Relaxed crystal structures

Lu2Ir6B (P4/mmm), relaxed in r2SCAN:
{"group": "P4/mmm", "cell": {"a": 4.124, "c": 7.969}, "sites": [["Lu", "2g", 0, 0, 0.2574], ["Ir", "2e", 0, 0.5, 0.5], ["Ir", "2f", 0, 0.5, 0], ["Ir", "2h", 0.5, 0.5, 0.264], ["B", "1c", 0.5, 0.5, 0]]}

Li2Ir6B (Fm-3m), relaxed in r2SCAN:
{"group": "Fm-3m", "cell": {"a": 7.833}, "sites": [["Li", "8c", 0.25, 0.25, 0.25], ["Ir", "24e", 0.262, 0, 0], ["B", "4a", 0, 0, 0]]}

Lu5Ir3B (P63/mcm), relaxed in r2SCAN:
{"group": "P6_3/mcm", "cell": {"a": 8.129, "c": 6.099}, "sites": [["Lu", "4d", "1/3", "2/3", 0], ["Lu", "6g", 0.246, 0, 0.25], ["Ir", "6g", 0.5888, 0, 0.25], ["B", "2b", 0, 0, 0]]}

Rh5Ir4B (P-6m2), relaxed in r2SCAN:
{"group": "P-6m2", "cell": {"a": 2.723, "c": 20.599}, "sites": [["B", "1c", "1/3", "2/3", 0], ["Rh", "2g", 0, 0, 0.0696], ["Ir", "2h", "1/3", "2/3", 0.1814], ["Rh", "2i", "2/3", "1/3", 0.2867], ["Ir", "2g", 0, 0, 0.393], ["Rh", "1d", "1/3", "2/3", 0.5]]}
